Relaxed crystal structures

MgCoGe (P4/nmm), relaxed in PBE:
{"group": "P4/nmm", "origin": 2, "cell": {"a": 3.894, "c": 6.172}, "sites": [["Mg", "2c", 0.25, 0.25, 0.6797], ["Co", "2a", 0.75, 0.25, 0], ["Ge", "2c", 0.25, 0.25, 0.225]]}

LiCoGe (P4/nmm), relaxed in PBE:
{"group": "P4/nmm", "origin": 2, "cell": {"a": 3.804, "c": 6.162}, "sites": [["Li", "2c", 0.25, 0.25, 0.671], ["Co", "2a", 0.75, 0.25, 0], ["Ge", "2c", 0.25, 0.25, 0.2192]]}

LuMn2Ge2 (I4/mmm), relaxed in PBE:
{"group": "I4/mmm", "cell": {"a": 3.898, "c": 10.763}, "sites": [["Lu", "2a", 0, 0, 0], ["Mn", "4d", 0, 0.5, 0.25], ["Ge", "4e", 0, 0, 0.3828]]}

LiNiGe (P4/nmm), no spin, relaxed in PBE:
{"group": "P4/nmm", "origin": 2, "cell": {"a": 3.959, "c": 5.906}, "sites": [["Li", "2c", 0.25, 0.25, 0.6815], ["Ni", "2a", 0.75, 0.25, 0], ["Ge", "2c", 0.25, 0.25, 0.2175]]}

CaBeGe (P4/nmm), no spin, relaxed in PBE:
{"group": "P4/nmm", "origin": 2, "cell": {"a": 4.077, "c": 6.78}, "sites": [["Ca", "2c", 0.25, 0.25, 0.6833], ["Be", "2a", 0.75, 0.25, 0], ["Ge", "2c", 0.25, 0.25, 0.1988]]}

HfGeTe (P4/nmm), no spin, relaxed in PBE:
{"group": "P4/nmm", "origin": 2, "cell": {"a": 3.749, "c": 10.268}, "sites": [["Hf", "2c", 0.25, 0.25, 0.2083], ["Ge", "2a", 0.75, 0.25, 0], ["Te", "2c", 0.25, 0.25, 0.6609]]}

ZrGeTe (P4/nmm), no spin, relaxed in PBE:
{"group": "P4/nmm", "origin": 2, "cell": {"a": 3.799, "c": 9.541}, "sites": [["Zr", "2c", 0.25, 0.25, 0.2271], ["Ge", "2a", 0.75, 0.25, 0], ["Te", "2c", 0.25, 0.25, 0.6412]]}

HfAl2Ge (I4/mmm), relaxed in PBE:
{"group": "I4/mmm", "cell": {"a": 3.89, "c": 9.126}, "sites": [["Hf", "2a", 0, 0, 0], ["Ge", "2b", 0, 0, 0.5], ["Al", "4d", 0, 0.5, 0.25]]}
